Relaxed structures from a DFT study of these cases:
- an O vacancy with added 2 H near the interface of amorphous HfO2 on amorphous InGaZn4O7
- an O vacancy near the interface of amorphous HfO2 on amorphous InGaZn4O7

They can include metastable forms and reference structures, such as a clean host or a free molecule. Learned potentials proposed many of the starting structures, and made any amorphous part.

A periodic cell (Ga11H2Hf40In11O156Zn44, charge +4), relaxed in r2SCAN:
264
Lattice="11 0 0 0 11 0 0 0 26.5684" pbc="T T T"
O 4.446 8.604 0.06
O 2.986 6.45 0.603
O 10.983 7.136 0.581
In 1.44 2.571 0.842
O 6.799 8.99 0.874
O 9.697 9.513 0.902
Zn 0.096 10.836 1.012
Zn 7.295 7.104 1.056
Zn 2.823 8.383 1.236
O 1.866 10.01 1.238
O 6.129 5.553 1.304
Zn 5.804 1.802 1.473
O 1.316 4.522 1.501
O 5.12 10.976 1.537
In 7.967 10.547 1.586
Zn 4.346 5.924 1.948
O 10.778 1.59 2.039
Zn 3.263 0.055 2.134
Zn 10.105 7.942 2.163
O 7.692 1.45 2.358
Zn 5.52 9.148 2.38
O 2.525 1.848 2.512
O 5.214 3.297 2.56
O 8.798 4.095 2.633
Zn 6.825 4.301 2.634
O 8.366 7.252 2.744
O 4.192 7.839 2.737
Ga 9.216 2.341 2.796
Zn 1.385 5.18 3.261
O 6.944 9.954 3.578
Zn 0.888 1.799 3.708
O 3.34 5.489 3.688
O -0.001 6.444 3.747
In 3.611 3.205 3.781
O 10.15 9.151 3.93
In 8.908 5.669 4.032
O 3.801 10.549 4.051
Zn 5.629 0.124 4.4
Ga 3.607 7.237 4.387
Zn 8.095 8.66 4.384
O 9.838 1.857 4.574
O 1.607 3.485 4.566
O 6.959 4.788 4.583
O 2.066 8.32 4.657
Ga 0.263 7.931 4.804
Zn 9.972 10.9 4.803
O 4.927 1.991 5.013
O 1.069 0.285 5.135
Ga 2.547 10.051 5.223
Zn 6.292 3.25 5.418
O 7.955 7.145 5.566
O 9.805 4.903 5.845
O 4.798 7.405 5.766
Zn 6.224 6.091 5.865
Zn 0.789 4.659 5.953
Zn 9.371 3.008 6.154
O 8.762 10.234 6.188
O 5.825 10.761 6.468
Ga 0.952 1.475 6.597
O 10.883 7.913 6.606
Zn 4.513 1.28 6.744
O 7.599 2.312 6.774
O 5.192 4.5 6.821
O 1.935 5.978 6.798
Zn 5.121 8.938 6.917
Ga 7.555 0.374 6.955
O 3.022 9.475 6.983
In 9.163 6.536 7.121
O 0.268 3.093 7.17
O 2.647 1.176 7.276
Zn 3.461 5.014 7.324
Zn 10.186 9.57 7.504
O 10.64 0.587 7.613
Zn 1.929 7.819 7.571
O 7.558 5.432 8.056
H 0.491 6.14 8.146
In 6.447 3.615 8.369
Ga 2.373 10.664 8.448
O 5.036 2.041 8.486
O 10.721 5.795 8.655
O 9.06 8.09 8.721
O 5.9 8.306 8.666
O 0.971 9.421 8.737
O 7.548 0.122 8.794
Zn 0.585 4.01 8.979
O 2.531 4.176 9.001
Zn 3.179 2.351 9.245
Ga 10.864 1.359 9.257
Zn 5.652 0.494 9.446
O 2.868 7.272 9.394
O 3.917 10.508 9.515
In 6.671 6.417 9.637
O 1.655 1.057 9.691
Zn 4.289 8.554 9.796
In 7.546 9.285 9.893
O 5.275 4.874 9.975
Ga 9.932 7.019 10.01
H 1.373 7.346 10.14
O 10.408 2.979 10.188
O 7.264 3.016 10.353
O 9.985 0.287 10.483
In 3.278 5.526 10.506
Zn 8.023 1.228 10.624
In 0.232 9.605 10.712
O 8.701 5.934 10.82
O 0.593 7.434 10.775
O 3.915 2.167 11.13
O 6.582 10.917 11.144
O 6.68 7.794 11.179
Zn 8.712 4.036 11.28
O 9.253 8.773 11.289
Zn 5.554 3.361 11.371
In 3.55 0.077 11.603
O 4.288 9.046 11.745
Zn 10.579 1.812 11.885
O 2.007 4.707 12.038
O 1.754 10.021 12.028
Zn 2.472 2.837 12.238
O 4.037 6.497 12.263
Zn 2.624 8.207 12.354
O 8.825 1.364 12.507
Zn 8.392 7.217 12.451
Zn 8.93 10.321 12.521
Ga 5.359 7.783 12.658
O 1.053 1.723 12.998
Zn 6.345 0.135 13.115
O 5.259 3.955 13.193
Zn 0.683 5.596 13.192
O 8.462 4.089 13.26
O 4.419 0.485 13.464
Zn 3.637 5.071 13.607
O 6.77 6.961 13.576
O 1.609 7.302 13.635
O 9.836 6.567 13.694
Zn 6.736 4.966 13.841
O 10.362 9.893 13.799
O 7.555 9.836 13.888
Zn 1.111 10.819 13.854
O 6.696 1.83 14.104
Ga 8.443 2.386 14.127
O 3.023 2.994 14.2
Zn 10.877 8.106 14.324
O 4.738 8.289 14.538
O 0.064 4.264 14.561
Hf 4.893 2.294 14.776
Hf 1.212 2.655 15
O 2.3 9.663 14.952
Zn 4.213 10.199 14.989
O 9.621 1.407 15.235
Hf 9.398 5.229 15.29
O 3.168 5.692 15.392
Hf 8.943 10.261 15.397
Hf 2.611 7.639 15.48
O 7.369 5.722 15.626
Hf 6.595 7.687 15.605
O 1.21 0.827 15.653
O 8.42 3.531 15.912
O 8.53 8.284 15.993
O 4.805 0.748 16.144
O 5.13 3.782 16.081
O 0.733 7.53 16.084
O 7.68 0.374 16.493
O 10.534 9.764 16.519
O 1.944 3.309 16.754
O 5.928 9.128 16.923
O 5.459 6.597 16.971
Hf 1.499 10.313 16.998
O 9.81 5.923 17.083
Hf 8.898 1.978 17.234
Hf 3.442 4.665 17.173
O 3.021 8.811 17.165
Hf 6.683 4.674 17.405
Hf 10.302 7.897 17.524
Hf 5.982 0.091 17.684
O 10.309 3.428 18.06
O 2.14 0.74 18.175
O 10.357 0.883 18.208
O 7.403 2.934 18.237
Hf 4.575 7.955 18.206
O 3.053 6.316 18.267
Hf 1.016 2.312 18.532
O 4.982 4.341 18.515
O 7.74 5.82 18.711
O 0.575 9.255 18.658
O 8.875 8.668 18.848
O 7.66 0.409 18.933
O 4.859 9.911 18.965
O 2.402 3.867 19.142
O 0.249 6.673 19.135
O 5.239 1.538 19.206
Hf 9.626 5.085 19.175
Hf 9.443 10.6 19.608
O 5.716 7.434 19.817
Hf 4.276 3.271 20.102
Hf 1.86 5.684 20.094
Hf 7.3 2.038 20.329
Hf 7.757 7.71 20.27
O 8.719 3.657 20.387
O 0.716 2.031 20.503
Hf 1.233 8.889 20.487
Hf 4.475 0.03 20.562
O 2.811 7.567 20.613
O 0.016 4.671 20.736
O 2.514 10.389 20.653
O 9.084 1.166 20.811
O 9.05 6.407 20.909
O 5.98 3.471 21.09
O 10.963 10.403 21.055
O 3.45 1.725 21.195
O 3.585 4.964 21.194
O 8.445 9.532 21.234
O 6.286 0.54 21.404
Hf 10.097 2.774 21.586
Hf 4.774 7.406 21.676
Hf 1.673 0.82 21.902
O 4.812 9.473 21.859
O 0.04 7.977 22.038
O 6.806 7.998 22.132
O 1.456 5.925 22.304
Hf 10.246 5.925 22.49
O 7.901 2.552 22.644
O 5.798 5.91 22.627
Hf 6.692 10.046 22.7
O 10.881 1.171 22.948
O 1.742 3.144 22.875
Hf 10.015 9.888 22.889
Hf 6.59 4.09 22.981
O 1.592 9.722 23.043
Hf 2.94 4.599 23.124
O 10.359 3.974 23.226
O 8.325 5.495 23.429
O 3.641 7.378 23.359
Hf 1.602 7.686 23.484
O 8.372 10.898 23.537
O 4.656 3.486 23.614
O 2.403 0.969 23.842
O 8.937 8.263 23.758
Hf 7.181 7.096 24.078
O 5.782 0.601 24.203
Hf 0.557 2.466 24.511
O 0.003 6.724 24.498
O 6.149 8.913 24.471
Hf 7.796 1.507 24.64
O 2.477 5.701 24.79
O 10.793 9.738 24.822
Hf 4.101 1.895 24.861
Zn 9.177 4.146 24.916
O 7.225 3.578 24.962
O 9.579 2.105 25.111
Hf 1.876 10.424 25.101
O 5.674 6.107 25.223
O 2.159 8.387 25.317
Hf 3.981 7.128 25.425
O 2.431 2.959 25.562
Hf 9.886 8.117 25.661
O 3.726 0.042 25.77
O 0.023 4.105 25.776
O 8.222 7.026 25.904
Hf 5.609 10.194 26.013
O 0.84 0.943 26.075
Zn 5.942 4.396 26.243
O 7.312 0.402 26.307
O 5.147 2.607 26.383
Hf 1.121 5.674 26.384

A periodic cell (Ga11H2Hf40In11O156Zn44, charge +4), relaxed in r2SCAN:
264
Lattice="11 0 0 0 11 0 0 0 26.5684" pbc="T T T"
O 4.417 8.621 0.049
O 2.936 6.497 0.608
O 10.928 7.158 0.578
In 1.426 2.601 0.813
O 6.765 9.026 0.889
O 9.685 9.546 0.889
Zn 0.112 10.853 1.005
Zn 7.261 7.144 1.059
Zn 2.798 8.436 1.238
O 6.107 5.588 1.29
Zn 5.791 1.84 1.445
O 1.818 10.021 1.437
O 5.099 0.018 1.517
O 1.3 4.549 1.503
In 7.957 10.585 1.558
Zn 4.331 5.986 1.921
O 10.772 1.637 1.993
Zn 3.255 0.119 2.139
Zn 10.095 7.979 2.168
O 7.677 1.499 2.303
Zn 5.504 9.228 2.415
O 2.509 1.909 2.496
O 5.208 3.332 2.532
O 8.78 4.15 2.628
Zn 6.809 4.341 2.628
Ga 9.203 2.391 2.729
O 4.19 7.896 2.71
O 8.342 7.282 2.752
Zn 1.361 5.225 3.264
O 6.96 10.024 3.581
Zn 0.862 1.885 3.699
In 3.597 3.279 3.747
O 3.334 5.544 3.656
O 10.983 6.511 3.73
O 10.119 9.185 3.94
In 8.931 5.705 4.048
O 3.855 10.65 4.046
Ga 3.579 7.289 4.344
Zn 8.078 8.661 4.323
Zn 5.677 0.276 4.377
O 9.81 1.899 4.495
O 1.587 3.564 4.522
O 6.941 4.878 4.563
O 2.048 8.381 4.601
Zn 9.973 10.958 4.717
Ga 0.25 7.978 4.816
O 4.927 2.164 5.036
O 1.071 0.35 5.106
Ga 2.54 10.117 5.132
Zn 6.257 3.429 5.542
O 8.04 7.208 5.61
Zn 6.244 6.264 5.71
O 4.826 7.547 5.657
O 9.82 4.923 5.854
Zn 0.793 4.62 5.99
Zn 9.366 3.024 6.083
O 8.855 10.464 6.223
O 5.88 10.923 6.413
O 10.935 7.983 6.634
Ga 0.985 1.36 6.679
Zn 4.517 1.387 6.732
O 1.912 6.006 6.721
O 7.609 2.417 6.797
Zn 5.082 9.135 6.754
O 3.016 9.563 6.873
Ga 7.575 0.498 6.99
O 5.241 4.781 6.974
O 0.159 2.93 7.099
In 9.186 6.485 7.224
O 2.7 1.248 7.343
Zn 3.415 5.134 7.463
Zn 1.908 7.83 7.45
Zn 10.005 9.511 7.486
O 0.167 0.118 7.857
O 7.577 5.45 8.14
H 0.475 6.098 8.377
O 5.893 8.538 8.428
O 5.131 2.047 8.475
In 6.546 3.611 8.47
Ga 2.491 10.641 8.451
O 9.166 8.108 8.735
O 7.722 0.126 8.817
O 10.661 5.711 8.752
In 5.833 6.427 8.793
Zn 0.434 3.835 8.928
O 3.669 6.803 8.942
O 2.39 4.083 8.974
O 1.814 8.989 9.121
Zn 5.781 0.446 9.346
Zn 3.268 2.349 9.276
Ga 0.1 0.949 9.512
O 4.102 10.525 9.459
Zn 4.072 8.576 9.654
O 1.911 0.89 9.847
In 7.484 9.094 9.829
O 5.162 4.668 9.933
O 10.454 2.603 10.1
Ga 9.859 7.088 10.222
O 7.269 2.957 10.41
In 3.173 5.411 10.488
Zn 7.97 1.169 10.635
O 6.655 7.211 10.599
O 10.437 10.768 10.745
H 7.834 6.22 10.807
O 8.744 5.789 10.909
In 0.802 9.181 10.947
O 0.468 7.142 11.103
O 6.62 10.773 11.097
O 3.979 2.122 11.176
O 8.987 8.55 11.33
Zn 5.529 3.37 11.384
Zn 8.541 3.966 11.433
In 3.757 0.009 11.568
O 4.518 8.896 11.604
Zn 10.647 1.869 11.943
Ga 5.548 7.406 12.041
O 1.985 4.629 12.069
O 4.029 6.384 12.178
Zn 2.511 2.753 12.254
O 2.116 9.931 12.321
Zn 9.212 10.323 12.31
O 8.88 1.381 12.393
Zn 0.688 5.956 12.822
O 1.094 1.675 13.041
Zn 8.489 7.701 13.006
Zn 3.184 8.28 13.004
Zn 6.412 10.962 13.095
O 5.278 3.95 13.211
O 8.457 4.078 13.348
O 6.686 7.045 13.434
O 4.511 0.333 13.51
Zn 3.574 5.035 13.562
O 7.742 9.705 13.718
Zn 6.712 4.998 13.841
O 9.9 6.638 13.815
O 1.748 7.295 13.801
O 10.442 9.856 13.777
Zn 1.196 10.797 13.93
O 6.719 1.732 13.987
Ga 8.426 2.356 14.132
O 3.075 2.907 14.211
Zn 0.086 8.15 14.447
O 0.009 4.176 14.602
Hf 4.947 2.268 14.738
O 4.47 8.231 14.742
Hf 1.228 2.659 14.994
Zn 4.105 10.195 15.14
O 9.592 1.391 15.209
O 2.196 9.611 15.202
Hf 9.427 5.184 15.264
O 3.183 5.59 15.33
Hf 8.958 10.268 15.324
O 7.356 5.768 15.515
Hf 6.488 7.714 15.529
O 1.161 0.853 15.71
Hf 2.611 7.514 15.822
O 8.329 3.525 15.949
O 8.418 8.319 15.963
O 5.181 3.759 16.072
O 4.776 0.808 16.169
O 0.677 7.472 16.23
O 7.643 0.368 16.409
O 10.465 9.724 16.503
O 1.925 3.31 16.774
O 5.855 9.206 16.834
O 5.608 6.653 16.998
Hf 3.454 4.632 17.088
O 9.689 5.908 17.097
Hf 1.407 10.364 17.099
Hf 8.85 1.967 17.256
Hf 6.697 4.725 17.349
O 2.967 8.983 17.418
Hf 10.16 7.889 17.511
Hf 5.992 0.15 17.654
O 3.099 6.508 17.738
O 10.244 3.429 18.098
O 2.131 0.801 18.242
O 10.383 0.877 18.168
Hf 4.628 8.054 18.159
O 7.395 3.007 18.267
Hf 0.991 2.366 18.525
O 4.957 4.42 18.492
O 0.365 9.291 18.735
O 7.722 0.524 18.833
O 7.7 5.871 18.772
O 8.741 8.701 18.828
O 5.012 9.947 19.001
O 2.35 3.993 19.145
O 0.201 6.627 19.147
O 5.243 1.589 19.192
Hf 9.559 5.093 19.191
Hf 9.453 10.592 19.586
O 5.63 7.425 19.815
Hf 4.253 3.341 20.077
Hf 7.69 7.688 20.245
Hf 7.274 2.074 20.303
Hf 1.691 5.637 20.255
O 8.659 3.686 20.438
Hf 4.454 0.074 20.535
O 0.662 2.083 20.503
Hf 1.211 8.896 20.488
O 2.731 7.498 20.574
O 2.498 10.395 20.622
O 9.057 1.175 20.791
O 10.924 4.678 20.809
O 9.005 6.436 20.941
O 3.401 1.773 21.126
O 5.943 3.496 21.091
O 10.948 10.432 21.067
O 3.52 4.958 21.248
O 8.425 9.543 21.226
O 6.264 0.559 21.38
Hf 10.036 2.779 21.615
Hf 4.712 7.415 21.667
O 4.764 9.494 21.838
Hf 1.637 0.854 21.85
O 0.022 7.971 22.025
O 6.751 8.015 22.113
O 1.389 5.896 22.368
O 5.755 5.926 22.621
Hf 10.141 5.956 22.558
O 7.864 2.553 22.658
Hf 6.646 10.054 22.668
O 1.676 3.144 22.86
Hf 9.958 9.887 22.853
O 10.857 1.173 22.957
Hf 6.552 4.103 22.98
O 1.589 9.701 23.001
Hf 2.897 4.572 23.173
O 10.293 3.982 23.27
O 8.255 5.495 23.449
O 3.586 7.392 23.357
Hf 1.551 7.685 23.497
O 8.327 10.883 23.538
O 4.627 3.488 23.613
O 8.921 8.217 23.715
O 2.435 0.964 23.763
Hf 7.12 7.117 24.065
O 5.738 0.619 24.194
Hf 0.505 2.482 24.507
O 10.954 6.727 24.525
O 6.119 8.936 24.459
Hf 7.762 1.509 24.625
Hf 4.082 1.883 24.844
O 2.43 5.72 24.811
O 10.763 9.729 24.776
O 7.188 3.581 24.974
Zn 9.13 4.13 24.966
Hf 1.846 10.444 24.998
O 9.542 2.093 25.132
O 5.62 6.118 25.213
O 2.12 8.423 25.318
Hf 3.933 7.147 25.425
O 2.392 2.975 25.503
Hf 9.841 8.139 25.656
O 3.67 0.041 25.765
O 10.986 4.105 25.809
O 8.164 7.074 25.896
O 0.842 0.935 26.039
Hf 5.569 10.206 26.011
Zn 5.9 4.414 26.243
O 7.274 0.411 26.287
O 5.092 2.631 26.371
Hf 1.076 5.698 26.401

A periodic cell (Ga11H2Hf40In11O156Zn44, charge +4), relaxed in HSE06:
264
Lattice="11 0 0 0 11 0 0 0 26.5684" pbc="T T T"
O 4.42 8.574 0.106
O 10.986 7.148 0.61
O 2.934 6.425 0.664
In 1.507 2.517 0.797
O 6.806 8.942 0.891
O 9.682 9.549 0.868
Zn 0.157 10.798 0.983
Zn 7.367 7.055 1.089
O 6.203 5.491 1.3
Zn 2.827 8.364 1.284
O 1.244 4.462 1.388
Zn 5.786 1.8 1.484
O 1.842 9.949 1.514
In 7.935 10.535 1.586
O 5.155 10.947 1.553
Zn 4.425 5.856 1.918
O 10.824 1.575 1.971
Zn 10.076 8.062 2.142
Zn 3.311 0.014 2.204
O 7.727 1.427 2.365
Zn 5.556 9.084 2.427
O 2.585 1.871 2.488
O 5.199 3.313 2.566
O 8.845 4.032 2.678
Zn 6.866 4.248 2.666
Ga 9.273 2.281 2.809
O 8.483 7.163 2.759
O 4.296 7.686 2.773
Zn 1.568 5.499 2.853
Zn 0.948 1.594 3.592
O 7.024 9.87 3.581
O 3.314 5.352 3.72
In 3.655 3.105 3.857
O 0.215 6.165 4.015
O 10.259 9.034 3.96
O 3.93 10.401 4.045
In 8.953 5.595 4.074
Zn 5.72 0.051 4.423
Ga 3.728 7.109 4.425
Zn 8.207 8.661 4.505
O 9.948 1.778 4.553
O 7.014 4.76 4.598
O 2.179 8.178 4.622
Ga 0.376 7.842 4.815
O 1.231 0.155 4.952
O 5.033 1.928 4.993
O 1.716 3.001 5.019
Zn 10.17 10.833 4.982
Ga 2.633 9.923 5.19
Zn 6.406 3.189 5.441
Zn 0.818 4.771 5.487
O 8.152 7.062 5.596
O 4.883 7.267 5.819
O 9.871 4.744 5.866
Zn 6.399 6.023 6.011
Zn 9.459 2.87 6.18
O 8.77 10.143 6.17
Ga 1.214 1.61 6.297
O 5.854 10.684 6.462
O 0.007 7.855 6.608
Zn 4.619 1.259 6.753
O 7.671 2.218 6.766
O 5.292 4.37 6.784
O 1.94 5.718 6.774
Ga 7.57 0.294 6.949
Zn 5.078 8.87 6.938
O 3.015 9.37 6.971
O 10.938 0.429 7.219
O 2.754 1.113 7.179
Zn 3.581 4.908 7.241
In 9.301 6.426 7.185
O 0.19 2.879 7.529
Zn 10.237 9.487 7.487
Zn 1.789 7.628 7.651
O 7.471 5.507 8.009
Zn 0.909 4.577 8.286
Ga 2.359 10.642 8.348
In 6.469 3.639 8.425
O 5.086 2.048 8.503
O 10.594 5.846 8.708
O 5.848 8.296 8.695
O 7.514 0.098 8.778
Ga 0.043 1.46 8.771
O 9.06 8.158 8.76
O 0.945 9.448 8.752
O 2.7 4.193 8.934
Zn 3.199 2.346 9.225
O 2.786 7.254 9.404
Zn 5.62 0.486 9.469
O 3.873 10.515 9.506
O 1.679 1.097 9.562
In 6.656 6.469 9.667
Zn 4.203 8.56 9.774
In 7.506 9.308 9.891
O 5.287 4.918 9.998
Ga 9.934 6.977 9.969
O 10.034 0.718 10.125
H 1.241 7.449 10.177
O 7.309 3.081 10.373
Zn 8.063 1.264 10.537
In 3.241 5.524 10.504
In 0.058 9.827 10.581
O 10.464 3.499 10.764
O 0.496 7.601 10.819
O 8.575 6.105 10.868
H 0.231 4.049 11.024
O 3.868 2.19 11.14
O 6.574 10.982 11.135
O 6.573 7.889 11.209
O 9.175 9.091 11.275
Zn 5.542 3.376 11.353
Zn 8.715 4.196 11.36
In 3.44 0.099 11.574
O 4.072 9.006 11.737
Zn 10.63 1.83 11.76
O 1.749 4.696 11.818
O 1.571 10.159 11.955
Zn 2.434 2.919 12.231
Zn 2.324 8.304 12.221
O 3.964 6.4 12.299
O 8.871 1.328 12.444
Zn 8.272 7.321 12.465
Ga 5.197 7.776 12.647
Zn 8.833 10.369 12.659
O 1.029 1.773 13.021
Zn 6.276 0.133 13.077
O 5.285 3.942 13.195
Zn 0.651 5.622 13.165
O 4.357 0.515 13.42
O 8.428 4.108 13.351
O 6.642 6.991 13.57
O 1.534 7.335 13.605
Zn 3.737 5.079 13.738
O 9.733 6.621 13.691
Zn 6.715 5.003 13.87
O 10.28 9.933 13.922
Zn 1.006 10.899 13.858
Ga 8.419 2.347 13.997
O 7.446 9.858 13.995
O 6.678 1.816 14.081
O 3.004 3.095 14.174
Zn 10.797 8.121 14.341
O 4.643 8.329 14.525
O 0.05 4.331 14.575
Hf 4.879 2.317 14.742
O 2.24 9.764 14.921
Hf 1.188 2.711 14.994
Zn 4.161 10.264 14.972
O 9.527 1.526 15.232
Hf 9.358 5.268 15.29
O 3.126 5.769 15.442
Hf 2.612 7.725 15.381
Hf 8.88 10.269 15.494
O 7.348 5.81 15.613
Hf 6.563 7.744 15.582
O 1.101 0.902 15.696
O 5.095 3.828 16.033
O 8.495 8.318 16.014
O 4.786 0.79 16.121
O 8.314 3.683 16.066
O 0.73 7.695 16.076
O 7.669 0.434 16.583
O 1.955 3.337 16.748
O 10.447 9.849 16.663
O 5.904 9.166 16.917
O 5.443 6.625 16.957
Hf 1.461 10.307 16.965
O 9.831 5.979 17.065
O 3.04 8.811 17.087
Hf 8.875 2.073 17.209
Hf 3.424 4.712 17.201
Hf 6.692 4.66 17.357
Hf 10.337 7.907 17.566
Hf 5.937 0.117 17.698
O 10.32 3.48 18.021
O 2.078 0.729 18.158
Hf 4.561 7.97 18.183
O 10.261 0.96 18.278
O 7.333 2.864 18.252
O 3.064 6.334 18.369
Hf 0.987 2.317 18.507
O 4.967 4.315 18.483
O 0.686 9.194 18.646
O 7.734 5.781 18.675
O 8.905 8.647 18.899
O 7.531 0.289 19.044
O 4.796 9.921 18.959
O 2.376 3.879 19.14
O 0.229 6.647 19.15
O 5.196 1.532 19.22
Hf 9.608 5.094 19.16
Hf 9.367 10.618 19.603
O 5.695 7.457 19.828
Hf 4.255 3.28 20.081
Hf 1.839 5.683 20.121
Hf 7.251 2.013 20.327
O 8.702 3.62 20.343
Hf 7.733 7.721 20.292
O 0.663 2.05 20.485
Hf 1.217 8.911 20.52
Hf 4.446 0.031 20.569
O 2.743 7.549 20.737
O 2.488 10.416 20.661
O 9.021 1.14 20.848
O 10.966 4.681 20.755
O 8.997 6.382 20.907
O 10.903 10.381 21.036
O 3.414 1.744 21.15
O 5.956 3.465 21.084
O 3.546 4.927 21.224
O 8.397 9.518 21.266
O 6.22 0.555 21.459
Hf 10.036 2.757 21.572
Hf 4.755 7.397 21.693
Hf 1.648 0.867 21.863
O 4.793 9.458 21.857
O 0.006 7.928 22.042
O 6.777 7.982 22.16
O 1.424 5.864 22.346
Hf 10.217 5.897 22.462
O 7.885 2.555 22.647
O 5.775 5.897 22.649
Hf 6.652 10.034 22.713
O 1.697 3.078 22.866
Hf 9.974 9.871 22.873
O 10.875 1.134 22.96
Hf 6.556 4.074 22.968
O 1.562 9.664 22.979
Hf 2.901 4.531 23.137
O 10.318 3.942 23.209
O 8.303 5.489 23.431
O 3.642 7.369 23.389
Hf 1.597 7.647 23.453
O 8.341 10.883 23.547
O 4.63 3.452 23.61
O 2.514 0.892 23.742
O 8.911 8.262 23.784
Hf 7.158 7.083 24.1
O 5.759 0.582 24.233
Hf 0.488 2.46 24.505
O 0.006 6.719 24.524
O 6.12 8.899 24.493
Hf 7.769 1.485 24.646
Hf 4.106 1.841 24.849
O 2.484 5.676 24.803
O 10.801 9.715 24.79
O 7.188 3.55 24.947
Zn 9.123 4.144 24.889
Hf 1.878 10.404 24.966
O 9.545 2.09 25.133
O 5.647 6.107 25.253
O 2.159 8.386 25.29
Hf 3.953 7.116 25.445
O 2.392 2.921 25.495
O 10.975 4.121 25.711
Hf 9.879 8.12 25.655
O 3.689 0.003 25.786
O 8.237 6.998 25.905
O 0.876 0.891 26.025
Hf 5.587 10.162 26.051
Zn 5.936 4.368 26.238
O 7.287 0.379 26.311
Hf 1.059 5.677 26.301
O 5.105 2.589 26.39
